Relaxed structures from a DFT study of interstitial O at the Σ7 (321)[-111] symmetric tilt grain boundary in CsCl-type RuAl

They can include metastable forms and reference structures, such as a clean host or a free molecule. Learned potentials proposed many of the starting structures, and made any amorphous part.

A periodic cell (Al90ORu90), relaxed in r2SCAN with the first 24 atoms held:
181
Lattice="8.6113 -6.4441 0 6.889 6.4441 0 0 0 24.3946" pbc="T T T"
Ru 3.424 -1.049 1.202
Ru 8.591 -1.049 1.202
Ru 13.757 -1.049 1.202
Al 6.037 -1.088 1.291
Al 11.203 -1.088 1.291
Al 7.759 5.356 1.291
Al 5.936 -0.895 22.916
Al 11.103 -0.895 22.916
Al 7.659 5.549 22.916
Ru 3.324 -0.909 22.984
Ru 8.491 -0.909 22.984
Ru 13.658 -0.909 22.984
Al 4.276 -3.051 24.081
Al 9.443 -3.051 24.081
Al 5.999 3.393 24.081
Ru 6.864 -3.088 24.207
Ru 12.03 -3.088 24.207
Ru 8.586 3.356 24.207
Al 7.646 -5.486 24.324
Al 4.201 0.958 24.324
Al 9.368 0.958 24.324
Ru 1.652 1.001 24.379
Ru 6.818 1.001 24.379
Ru 11.985 1.001 24.379
Ru 8.752 -5.132 2.07
Ru 5.31 1.31 2.071
Ru 10.477 1.312 2.071
Al 2.759 1.309 2.174
Al 7.927 1.306 2.178
Al 13.093 1.309 2.178
Ru 5.093 -2.881 2.699
Ru 10.259 -2.882 2.696
Ru 6.816 3.56 2.696
Al 7.681 -2.85 2.754
Al 4.236 3.594 2.752
Al 9.403 3.593 2.751
Ru 1.733 -0.546 3.609
Al 4.329 -0.548 3.626
Ru 6.901 -0.546 3.615
Al 9.496 -0.548 3.626
Ru 12.067 -0.545 3.615
Al 14.661 -0.547 3.622
Ru 3.506 1.779 4.444
Ru 6.951 -4.662 4.45
Al 9.541 -4.674 4.471
Al 6.097 1.77 4.473
Ru 8.677 1.78 4.45
Al 11.266 1.769 4.477
Al 11.179 -2.391 5.145
Al 7.734 4.054 5.144
Ru 3.447 -2.386 5.166
Al 6.014 -2.391 5.154
Ru 8.613 -2.382 5.169
Ru 5.169 4.064 5.162
Al 2.605 -0.083 5.984
Ru 5.196 -0.081 5.999
Al 7.777 -0.08 5.999
Ru 10.361 -0.079 6.003
Al 12.946 -0.075 6
Ru 6.914 6.365 5.993
Al 7.81 -4.214 6.84
Ru 10.383 -4.212 6.827
Al 4.366 2.234 6.822
Ru 6.942 2.23 6.828
Al 9.539 2.231 6.847
Ru 12.106 2.229 6.838
Al 4.312 -1.923 7.548
Ru 12.064 -1.925 7.548
Al 6.031 4.529 7.543
Ru 6.904 -1.931 7.563
Al 9.476 -1.917 7.557
Ru 8.618 4.508 7.551
Al 0.883 0.374 8.358
Ru 3.469 0.379 8.352
Al 6.051 0.366 8.381
Ru 8.642 0.387 8.384
Al 11.217 0.369 8.39
Ru 13.807 0.388 8.391
Al 6.145 -3.736 9.234
Al 11.297 -3.723 9.211
Ru 5.245 2.708 9.214
Al 7.855 2.718 9.234
Ru 8.704 -3.748 9.251
Ru 10.437 2.707 9.267
Al 2.527 -1.475 9.868
Al 7.704 -1.494 9.902
Al 12.856 -1.475 9.883
Ru 6.862 4.987 9.943
Ru 5.141 -1.514 9.957
Ru 10.292 -1.492 9.968
Al 4.379 0.873 10.624
Al 7.812 -5.51 10.72
Ru 1.797 0.934 10.744
Ru 7.005 0.892 10.749
Al 9.555 0.918 10.707
Ru 12.141 0.949 10.791
Al 6.121 3.131 11.626
Ru 3.423 3.137 11.757
Al 9.49 -3.31 11.872
Ru 6.902 -3.324 12.03
Ru 8.625 3.105 12.022
Al 11.218 3.104 11.962
Ru 3.462 -0.939 12.118
Al 6.069 -0.919 12.131
Al 11.263 -0.949 12.121
Al 7.821 5.513 12.119
Ru 8.626 -0.919 12.176
Ru 13.836 -0.939 12.155
O 5.163 2.369 13.011
Ru 12.094 1.046 13.4
Ru 1.75 1.109 13.36
Ru 6.917 1.072 13.439
Al 7.756 -5.353 13.495
Al 9.487 1.077 13.492
Al 4.222 0.935 13.57
Ru 5.046 -1.377 14.286
Ru 10.221 -1.344 14.283
Ru 6.746 5.123 14.28
Al 2.432 -1.296 14.355
Al 7.583 -1.316 14.368
Al 12.771 -1.31 14.39
Ru 8.688 -3.56 14.921
Ru 10.424 2.874 14.914
Al 6.115 -3.612 14.977
Al 11.25 -3.605 15.047
Al 7.87 2.87 14.973
Ru 5.286 2.873 15.082
Al 0.843 0.546 15.82
Ru 8.594 0.543 15.814
Al 11.174 0.53 15.832
Ru 13.772 0.546 15.832
Ru 3.428 0.542 15.858
Al 6.002 0.49 15.857
Al 4.253 -1.769 16.698
Ru 6.843 -1.788 16.668
Al 9.421 -1.766 16.694
Ru 12.021 -1.782 16.678
Al 5.988 4.699 16.718
Ru 8.568 4.67 16.66
Al 7.763 -4.054 17.374
Ru 10.32 -4.067 17.406
Al 4.308 2.382 17.43
Ru 6.891 2.378 17.385
Al 9.492 2.387 17.366
Ru 12.052 2.379 17.383
Ru 8.59 -6.354 18.222
Al 2.558 0.077 18.235
Ru 5.144 0.074 18.233
Al 7.731 0.077 18.217
Ru 10.31 0.081 18.215
Al 12.896 0.085 18.221
Ru 3.39 -2.231 19.06
Al 5.962 -2.233 19.058
Ru 8.558 -2.224 19.06
Al 11.13 -2.23 19.06
Ru 5.116 4.227 19.076
Al 7.685 4.216 19.055
Ru 6.876 -4.505 19.78
Al 9.463 -4.517 19.783
Ru 3.43 1.937 19.796
Al 6.024 1.927 19.772
Ru 8.601 1.939 19.779
Al 11.19 1.925 19.769
Ru 1.681 -0.379 20.605
Al 4.273 -0.363 20.606
Ru 6.851 -0.378 20.599
Al 9.442 -0.359 20.6
Ru 12.014 -0.377 20.6
Al 14.609 -0.356 20.604
Ru 5.058 -2.693 21.476
Al 7.627 -2.705 21.458
Ru 10.225 -2.69 21.479
Al 4.181 3.739 21.464
Al 9.349 3.739 21.458
Ru 6.781 3.751 21.476
Al 2.627 1.493 22.108
Al 7.797 1.492 22.1
Al 12.962 1.492 22.101
Ru 8.636 -4.941 22.184
Ru 5.195 1.501 22.183
Ru 10.362 1.502 22.183

A periodic cell (Al90ORu90), relaxed in r2SCAN with the first 24 atoms held:
181
Lattice="8.6113 -6.4441 0 6.889 6.4441 0 0 0 24.3946" pbc="T T T"
Ru 3.424 -1.049 1.202
Ru 8.591 -1.049 1.202
Ru 13.757 -1.049 1.202
Al 6.037 -1.088 1.291
Al 11.203 -1.088 1.291
Al 7.759 5.356 1.291
Al 5.936 -0.895 22.916
Al 11.103 -0.895 22.916
Al 7.659 5.549 22.916
Ru 3.324 -0.909 22.984
Ru 8.491 -0.909 22.984
Ru 13.658 -0.909 22.984
Al 4.276 -3.051 24.081
Al 9.443 -3.051 24.081
Al 5.999 3.393 24.081
Ru 6.864 -3.088 24.207
Ru 12.03 -3.088 24.207
Ru 8.586 3.356 24.207
Al 7.646 -5.486 24.324
Al 4.201 0.958 24.324
Al 9.368 0.958 24.324
Ru 1.652 1.001 24.379
Ru 6.818 1.001 24.379
Ru 11.985 1.001 24.379
Ru 8.752 -5.111 2.064
Ru 5.314 1.331 2.067
Ru 10.481 1.336 2.065
Al 2.76 1.329 2.168
Al 7.931 1.329 2.177
Al 13.095 1.33 2.176
Ru 5.086 -2.86 2.71
Ru 10.254 -2.859 2.703
Ru 6.809 3.58 2.708
Al 7.675 -2.831 2.758
Al 4.23 3.613 2.752
Al 9.397 3.614 2.759
Ru 1.731 -0.519 3.609
Al 4.326 -0.519 3.626
Ru 6.901 -0.518 3.614
Al 9.496 -0.514 3.628
Ru 12.064 -0.515 3.613
Al 14.663 -0.511 3.625
Ru 3.501 1.813 4.437
Ru 6.946 -4.627 4.454
Al 9.536 -4.641 4.465
Al 6.096 1.8 4.482
Ru 8.671 1.816 4.456
Al 11.262 1.799 4.481
Ru 3.44 -2.353 5.169
Al 6.008 -2.357 5.158
Al 11.176 -2.354 5.151
Ru 8.608 -2.346 5.166
Ru 5.166 4.103 5.151
Al 7.731 4.091 5.159
Al 2.606 -0.042 5.987
Ru 5.193 -0.045 5.995
Al 7.779 -0.042 6.005
Ru 10.361 -0.037 6.009
Al 12.945 -0.033 6
Ru 6.919 6.418 6.001
Ru 10.37 -4.175 6.822
Al 4.355 2.27 6.796
Ru 12.102 2.271 6.848
Al 7.812 -4.162 6.854
Ru 6.941 2.269 6.851
Al 9.539 2.276 6.862
Al 4.308 -1.872 7.54
Al 9.476 -1.863 7.537
Ru 12.076 -1.883 7.547
Al 6.045 4.606 7.513
Ru 6.899 -1.888 7.564
Ru 8.623 4.567 7.57
Al 0.881 0.436 8.41
Ru 3.464 0.44 8.366
Al 6.039 0.381 8.378
Ru 8.627 0.444 8.414
Al 11.206 0.416 8.395
Ru 13.809 0.449 8.394
Ru 5.327 2.784 9.123
Al 6.161 -3.683 9.237
Al 11.299 -3.687 9.163
Ru 8.73 -3.651 9.284
Al 7.912 2.794 9.256
Ru 10.457 2.775 9.291
Al 2.485 -1.391 9.904
Al 7.637 -1.405 9.894
Al 12.817 -1.401 9.86
Ru 5.098 -1.474 9.962
Ru 10.271 -1.456 9.962
Ru 6.794 5.029 9.961
Al 4.271 0.855 10.64
Al 7.802 -5.414 10.718
Al 9.52 1 10.721
Ru 6.931 1.042 10.783
Ru 12.13 1.01 10.801
Ru 1.793 1.08 10.857
O 5.157 2.332 11.191
Ru 6.885 -3.313 12.112
Al 6.057 -0.903 12.112
Ru 8.603 -0.875 12.098
Al 11.233 -0.901 12.115
Ru 13.811 -0.9 12.095
Ru 8.608 3.121 12.116
Al 11.203 3.132 12.09
Al 7.805 5.538 12.118
Al 9.474 -3.268 12.219
Ru 3.451 -0.912 12.158
Ru 12.004 -3.254 12.432
Al 6.102 3.188 12.533
Ru 12.1 1.036 13.415
Al 7.77 -5.427 13.5
Ru 1.752 1.011 13.468
Ru 6.966 0.966 13.473
Al 9.517 1.013 13.515
Al 4.335 0.974 13.591
Ru 5.082 -1.417 14.285
Al 7.65 -1.401 14.339
Ru 10.243 -1.406 14.266
Al 12.802 -1.382 14.341
Ru 6.81 5.074 14.29
Al 2.465 -1.371 14.379
Ru 10.406 2.817 14.94
Al 6.109 -3.646 14.987
Ru 8.672 -3.646 14.952
Al 11.262 -3.635 15.004
Ru 5.211 2.808 14.993
Al 7.817 2.809 14.99
Al 6.007 0.478 15.846
Ru 8.602 0.495 15.838
Al 11.174 0.48 15.826
Ru 13.762 0.493 15.828
Al 0.838 0.484 15.864
Ru 3.426 0.489 15.87
Al 4.26 -1.81 16.69
Ru 6.854 -1.819 16.66
Al 9.427 -1.807 16.672
Ru 12.015 -1.812 16.669
Al 5.979 4.638 16.685
Ru 8.566 4.621 16.675
Al 7.758 -4.096 17.382
Ru 10.328 -4.096 17.397
Ru 6.887 2.346 17.401
Ru 12.051 2.343 17.387
Al 4.313 2.354 17.404
Al 9.488 2.35 17.378
Ru 8.584 -6.395 18.229
Al 2.556 0.046 18.236
Ru 5.145 0.048 18.227
Al 7.729 0.047 18.221
Ru 10.311 0.048 18.217
Al 12.896 0.052 18.219
Ru 3.397 -2.255 19.06
Al 5.968 -2.258 19.052
Ru 8.564 -2.251 19.053
Al 11.134 -2.256 19.059
Ru 5.119 4.196 19.061
Al 7.689 4.189 19.065
Ru 6.88 -4.529 19.781
Al 9.467 -4.539 19.776
Ru 3.433 1.913 19.789
Al 6.023 1.905 19.777
Ru 8.605 1.913 19.782
Al 11.193 1.902 19.772
Ru 1.682 -0.397 20.605
Al 4.275 -0.382 20.604
Ru 6.85 -0.398 20.599
Al 9.442 -0.382 20.601
Ru 12.017 -0.398 20.598
Al 14.607 -0.381 20.606
Ru 5.063 -2.705 21.478
Al 7.631 -2.715 21.456
Ru 10.229 -2.704 21.479
Al 4.186 3.728 21.458
Ru 6.786 3.738 21.481
Al 9.353 3.727 21.46
Al 2.627 1.482 22.104
Al 7.796 1.478 22.1
Al 12.962 1.48 22.099
Ru 8.636 -4.952 22.18
Ru 5.194 1.491 22.181
Ru 10.361 1.492 22.18

A periodic cell (Al90ORu90), relaxed in r2SCAN with the first 24 atoms held:
181
Lattice="8.6113 -6.4441 0 6.889 6.4441 0 0 0 24.3946" pbc="T T T"
Ru 3.424 -1.049 1.202
Ru 8.591 -1.049 1.202
Ru 13.757 -1.049 1.202
Al 6.037 -1.088 1.291
Al 11.203 -1.088 1.291
Al 7.759 5.356 1.291
Al 5.936 -0.895 22.916
Al 11.103 -0.895 22.916
Al 7.659 5.549 22.916
Ru 3.324 -0.909 22.984
Ru 8.491 -0.909 22.984
Ru 13.658 -0.909 22.984
Al 4.276 -3.051 24.081
Al 9.443 -3.051 24.081
Al 5.999 3.393 24.081
Ru 6.864 -3.088 24.207
Ru 12.03 -3.088 24.207
Ru 8.586 3.356 24.207
Al 7.646 -5.486 24.324
Al 4.201 0.958 24.324
Al 9.368 0.958 24.324
Ru 1.652 1.001 24.379
Ru 6.818 1.001 24.379
Ru 11.985 1.001 24.379
Ru 8.755 -5.132 2.071
Ru 5.313 1.318 2.071
Ru 10.476 1.317 2.07
Al 2.761 1.31 2.18
Al 7.927 1.313 2.178
Al 13.093 1.312 2.173
Ru 5.093 -2.878 2.7
Ru 10.26 -2.88 2.697
Ru 6.814 3.566 2.704
Al 7.68 -2.848 2.752
Al 4.235 3.597 2.755
Al 9.403 3.598 2.758
Ru 1.736 -0.542 3.62
Al 4.33 -0.542 3.628
Ru 6.901 -0.54 3.613
Al 9.495 -0.54 3.622
Ru 12.067 -0.54 3.612
Al 14.663 -0.543 3.629
Ru 6.949 -4.659 4.443
Al 9.541 -4.67 4.474
Ru 3.509 1.786 4.455
Al 6.099 1.773 4.482
Ru 8.674 1.787 4.453
Al 11.264 1.779 4.475
Al 11.178 -2.383 5.146
Ru 3.444 -2.374 5.175
Al 6.013 -2.383 5.15
Ru 8.614 -2.373 5.16
Ru 5.168 4.064 5.17
Al 7.735 4.057 5.159
Al 2.613 -0.075 6.013
Ru 5.191 -0.073 6.008
Al 7.774 -0.07 6
Ru 10.359 -0.068 5.994
Al 12.941 -0.073 5.992
Ru 6.918 6.369 6.002
Al 7.808 -4.202 6.814
Ru 10.388 -4.208 6.831
Ru 6.939 2.236 6.846
Al 9.534 2.243 6.847
Ru 12.105 2.245 6.834
Al 4.371 2.231 6.855
Al 9.476 -1.902 7.534
Al 4.303 -1.902 7.563
Ru 6.896 -1.919 7.558
Ru 12.066 -1.929 7.552
Al 6.03 4.531 7.555
Ru 8.615 4.518 7.575
Al 0.88 0.374 8.386
Ru 3.459 0.4 8.416
Al 6.038 0.376 8.389
Ru 8.638 0.397 8.384
Al 11.225 0.39 8.36
Ru 13.808 0.397 8.364
Al 6.134 -3.713 9.232
Ru 8.696 -3.729 9.188
Al 11.297 -3.721 9.244
Al 7.863 2.723 9.247
Ru 5.265 2.722 9.271
Ru 10.432 2.703 9.266
Al 2.537 -1.483 9.902
Al 7.703 -1.471 9.889
Al 12.863 -1.455 9.875
Ru 10.327 -1.445 9.924
Ru 5.127 -1.482 9.968
Ru 6.848 4.966 9.981
Al 7.778 -5.547 10.668
Al 4.377 0.929 10.712
Al 9.54 0.909 10.707
Ru 1.812 0.906 10.781
Ru 6.978 0.938 10.769
Ru 12.144 0.946 10.765
Al 9.568 -3.156 11.648
Ru 6.817 -3.258 11.902
Al 6.058 3.053 11.928
Al 11.205 3.119 11.919
Ru 8.638 3.046 12.025
Ru 3.456 3.106 12.019
Al 6.071 -0.914 12.124
Al 11.253 -0.918 12.123
Al 7.855 5.402 12.132
O 8.869 -4.769 12.169
Ru 13.81 -1.007 12.168
Ru 3.486 -0.936 12.169
Ru 8.622 -0.938 12.167
Ru 1.82 0.998 13.446
Ru 6.946 1.046 13.409
Ru 12.121 1.071 13.385
Al 9.514 1.046 13.511
Al 4.363 1.074 13.498
Al 7.742 -5.412 13.575
Ru 5.044 -1.353 14.288
Ru 10.196 -1.388 14.283
Ru 6.759 5.099 14.269
Al 2.442 -1.346 14.38
Al 7.591 -1.331 14.38
Al 12.745 -1.31 14.386
Ru 5.259 2.882 14.923
Ru 10.426 2.855 14.925
Al 6.117 -3.606 14.994
Ru 8.709 -3.568 15.024
Al 11.296 -3.618 14.98
Al 7.842 2.829 14.971
Al 0.848 0.52 15.843
Ru 3.443 0.529 15.815
Al 6.015 0.529 15.83
Ru 8.609 0.531 15.83
Al 11.176 0.519 15.826
Ru 13.766 0.532 15.855
Al 4.25 -1.776 16.696
Ru 6.841 -1.784 16.675
Al 9.421 -1.758 16.719
Ru 12.006 -1.79 16.673
Al 5.971 4.67 16.698
Ru 8.557 4.653 16.66
Al 7.764 -4.059 17.398
Ru 10.34 -4.075 17.398
Al 4.328 2.377 17.367
Ru 6.889 2.374 17.381
Al 9.488 2.382 17.37
Ru 12.052 2.37 17.388
Ru 8.594 -6.37 18.224
Al 2.569 0.072 18.213
Ru 5.148 0.074 18.216
Al 7.732 0.08 18.218
Ru 10.315 0.082 18.224
Al 12.896 0.073 18.23
Ru 3.391 -2.23 19.056
Al 5.962 -2.238 19.059
Ru 8.56 -2.227 19.068
Al 11.131 -2.233 19.063
Ru 5.115 4.211 19.058
Al 7.684 4.207 19.055
Ru 6.879 -4.511 19.786
Al 9.468 -4.523 19.776
Ru 3.436 1.932 19.777
Al 6.026 1.921 19.768
Ru 8.602 1.934 19.778
Al 11.191 1.925 19.775
Ru 1.685 -0.383 20.597
Al 4.276 -0.365 20.6
Ru 6.851 -0.383 20.6
Al 9.443 -0.361 20.603
Ru 12.017 -0.382 20.603
Al 14.61 -0.366 20.601
Ru 5.06 -2.695 21.478
Al 7.627 -2.709 21.462
Ru 10.226 -2.695 21.478
Al 4.184 3.736 21.458
Ru 6.782 3.748 21.476
Al 9.351 3.736 21.457
Al 2.631 1.488 22.099
Al 7.797 1.489 22.099
Al 12.963 1.489 22.103
Ru 8.64 -4.947 22.182
Ru 5.197 1.498 22.18
Ru 10.361 1.501 22.182

A periodic cell (Al90ORu90), relaxed in r2SCAN with the first 24 atoms held:
181
Lattice="8.6113 -6.4441 0 6.889 6.4441 0 0 0 24.3946" pbc="T T T"
Ru 3.424 -1.049 1.202
Ru 8.591 -1.049 1.202
Ru 13.757 -1.049 1.202
Al 6.037 -1.088 1.291
Al 11.203 -1.088 1.291
Al 7.759 5.356 1.291
Al 5.936 -0.895 22.916
Al 11.103 -0.895 22.916
Al 7.659 5.549 22.916
Ru 3.324 -0.909 22.984
Ru 8.491 -0.909 22.984
Ru 13.658 -0.909 22.984
Al 4.276 -3.051 24.081
Al 9.443 -3.051 24.081
Al 5.999 3.393 24.081
Ru 6.864 -3.088 24.207
Ru 12.03 -3.088 24.207
Ru 8.586 3.356 24.207
Al 7.646 -5.486 24.324
Al 4.201 0.958 24.324
Al 9.368 0.958 24.324
Ru 1.652 1.001 24.379
Ru 6.818 1.001 24.379
Ru 11.985 1.001 24.379
Ru 8.755 -5.159 2.074
Ru 5.312 1.285 2.075
Ru 10.479 1.283 2.078
Al 2.761 1.28 2.182
Al 7.928 1.279 2.184
Al 13.094 1.281 2.181
Ru 5.109 -2.91 2.689
Al 7.695 -2.875 2.744
Ru 10.276 -2.91 2.687
Ru 6.831 3.533 2.687
Al 4.249 3.568 2.741
Al 9.417 3.567 2.74
Ru 1.747 -0.584 3.613
Al 4.341 -0.588 3.625
Ru 6.914 -0.584 3.618
Al 9.508 -0.589 3.627
Ru 12.081 -0.584 3.617
Al 14.674 -0.588 3.622
Ru 6.971 -4.706 4.446
Ru 3.529 1.736 4.446
Ru 8.697 1.736 4.449
Al 9.56 -4.719 4.469
Al 6.118 1.725 4.472
Al 11.286 1.726 4.476
Al 11.195 -2.44 5.141
Al 7.752 4.004 5.142
Ru 3.466 -2.435 5.163
Al 6.032 -2.44 5.15
Ru 8.632 -2.433 5.166
Ru 5.186 4.012 5.16
Al 2.629 -0.139 5.989
Ru 5.217 -0.137 6.001
Al 7.799 -0.142 6
Ru 10.382 -0.135 6.002
Al 12.967 -0.131 5.995
Ru 6.937 6.305 5.993
Al 7.835 -4.279 6.827
Ru 10.408 -4.277 6.822
Al 4.396 2.172 6.829
Ru 6.973 2.165 6.827
Al 9.567 2.168 6.838
Ru 12.134 2.168 6.837
Ru 12.088 -1.991 7.543
Al 6.056 4.453 7.545
Al 4.339 -1.994 7.557
Ru 6.926 -2.006 7.565
Al 9.505 -1.987 7.559
Ru 8.647 4.439 7.551
Al 0.917 0.294 8.359
Ru 3.511 0.303 8.357
Al 6.095 0.293 8.38
Ru 8.68 0.313 8.377
Al 11.254 0.298 8.388
Ru 13.84 0.311 8.378
Ru 8.721 -3.831 9.223
Al 11.328 -3.811 9.194
Ru 5.29 2.606 9.228
Al 7.887 2.632 9.233
Al 6.155 -3.822 9.251
Ru 10.45 2.614 9.252
Al 2.587 -1.566 9.877
Al 7.763 -1.562 9.897
Al 12.915 -1.571 9.869
Ru 6.904 4.882 9.942
Ru 5.191 -1.571 9.966
Ru 10.361 -1.568 9.974
Al 7.869 -5.625 10.703
Ru 1.871 0.805 10.718
Al 4.444 0.776 10.674
Al 9.592 0.799 10.713
Ru 7.05 0.82 10.768
Ru 12.189 0.808 10.787
Al 9.505 -3.452 11.696
Ru 3.551 2.967 11.713
Al 6.119 3.016 11.721
Al 11.262 3.008 11.776
Ru 6.94 -3.394 11.947
Ru 8.678 3.059 11.935
Al 6.128 -0.996 12.137
Al 7.847 5.444 12.116
Ru 3.509 -1.064 12.195
Ru 8.671 -1.073 12.228
Al 11.268 -1.06 12.181
Ru 13.868 -1.039 12.164
Ru 1.739 1.049 13.331
Ru 12.048 1.033 13.388
Ru 6.889 1.072 13.396
Al 7.729 -5.347 13.48
O 11.616 -2.4 13.518
Al 4.304 1.115 13.482
Al 9.426 1.14 13.466
Ru 4.995 -1.26 14.286
Ru 6.706 5.143 14.28
Al 2.384 -1.241 14.399
Al 7.538 -1.241 14.413
Ru 10.11 -1.072 14.431
Al 12.766 -1.214 14.459
Al 6.068 -3.561 14.944
Ru 8.645 -3.494 14.866
Ru 10.391 2.941 14.895
Al 11.203 -3.539 14.973
Ru 5.287 2.907 15.021
Al 7.826 2.883 14.955
Al 0.828 0.611 15.806
Ru 3.415 0.621 15.812
Al 5.99 0.573 15.847
Ru 13.773 0.619 15.839
Ru 8.591 0.604 15.857
Al 11.204 0.673 15.879
Al 9.356 -1.756 16.73
Al 4.203 -1.707 16.693
Ru 6.794 -1.74 16.673
Ru 11.957 -1.708 16.701
Al 5.934 4.75 16.719
Ru 8.521 4.713 16.662
Al 7.754 -4.001 17.37
Ru 10.312 -4.02 17.385
Al 4.285 2.442 17.392
Ru 6.863 2.432 17.383
Al 9.476 2.459 17.378
Ru 12.044 2.457 17.4
Ru 8.575 -6.312 18.215
Al 2.542 0.123 18.211
Ru 5.118 0.129 18.22
Al 7.693 0.119 18.231
Ru 10.28 0.127 18.214
Al 12.878 0.143 18.227
Ru 3.371 -2.183 19.06
Al 5.941 -2.178 19.074
Ru 8.532 -2.19 19.072
Al 11.101 -2.197 19.076
Ru 5.092 4.264 19.068
Al 7.666 4.255 19.059
Ru 6.86 -4.466 19.783
Al 9.45 -4.487 19.773
Ru 3.411 1.968 19.786
Al 6.001 1.96 19.771
Ru 8.576 1.972 19.776
Al 11.168 1.957 19.77
Ru 1.67 -0.351 20.603
Al 4.262 -0.33 20.603
Ru 6.835 -0.344 20.609
Al 9.429 -0.327 20.601
Ru 12.001 -0.35 20.603
Al 14.597 -0.325 20.598
Ru 5.042 -2.674 21.476
Al 7.61 -2.688 21.464
Ru 10.209 -2.674 21.478
Al 4.167 3.755 21.457
Ru 6.763 3.774 21.47
Al 9.335 3.756 21.452
Al 2.624 1.509 22.107
Al 7.793 1.515 22.106
Al 12.957 1.508 22.103
Ru 8.632 -4.928 22.184
Ru 5.189 1.519 22.185
Ru 10.356 1.518 22.184
